Relaxed surfaces of K2Cu3Se3 (Cmc21)

Miller indices refer to the conventional cell with roughly a = 4.0 Å, b = 20.4 Å, c = 10.2 Å. A slab's termination, or an adsorbate's site, needn't be the most stable one. Unless it was free, the lattice is the bulk crystal's, which may come from another functional.

A (010) slab (12 Cu, 8 K and 12 Se atoms), relaxed in r2SCAN+rVV10:
32
Lattice="4.0534 0 0 0 10.2957 0 0 0 37.5115" pbc="T T F"
Se 2.027 8.24 8.809
K 0 0.625 9.529
Cu 0 7.789 9.838
Cu 2.027 7.928 11.185
Se 2.027 2.122 11.493
Se 0 7.748 12.397
Cu 0 2.269 12.57
K 2.027 4.962 13.211
K 2.027 10.2 14.034
Cu 0 7.425 14.7
Se 0 2.642 14.888
Se 2.027 7.287 15.773
Cu 2.027 2.616 16.045
K 0 5.146 17.342
Cu 2.027 7.785 18.04
Se 2.027 2.746 18.345
Se 0 7.894 19.167
Cu 0 2.637 19.472
K 2.027 10.294 20.169
Cu 0 7.764 21.467
Se 0 2.139 21.738
Se 2.027 7.79 22.623
Cu 2.027 2.278 22.811
K 0 5.053 23.477
K 0 10.11 24.3
Cu 2.027 7.417 24.941
Se 2.027 2.6 25.115
Se 0 7.27 26.019
Cu 0 2.78 26.327
Cu 2.027 2.641 27.673
K 2.027 5.773 27.982
Se 0 3.092 28.703

A (021) slab (12 Cu, 8 K and 12 Se atoms), relaxed in r2SCAN+rVV10 with the first 13 atoms held:
32
Lattice="4.0534 0 0 -2.0267 14.5106 0 0 0 29.6237" pbc="T T F"
Cu 0 4.517 12.401
Cu 2.027 12.22 12.473
K 0 1.005 12.693
Se 2.027 3.621 13.054
Se 2.027 10.246 13.688
K 2.027 6.856 13.884
Cu 0 9.6 14.589
Cu 2.027 2.419 15.035
Se 0 1.712 15.918
Se 0 8.206 16.443
K 2.027 11.099 16.917
Cu 2.027 7.379 17.252
Cu 2.027 14.471 17.417
Se 2.027 8.67 8.269
Cu 0 7.684 8.786
Se 0 1.095 9.426
K 2.027 3.624 9.662
Cu 2.027 0.18 10.028
Cu 2.027 7.1 10.039
K 0 10.038 10.822
Se 0 6.357 11.012
Se 0 13.109 11.752
K 2.027 2.66 18.246
Se 0 13.669 18.227
Se 2.027 5.979 19.156
Cu 0 11.796 19.653
Cu 0 5.008 19.91
K 0 8.465 19.984
Se 2.027 10.953 20.343
K 2.027 14.201 20.826
Cu 2.027 4.063 20.92
Se 0 2.967 21.213
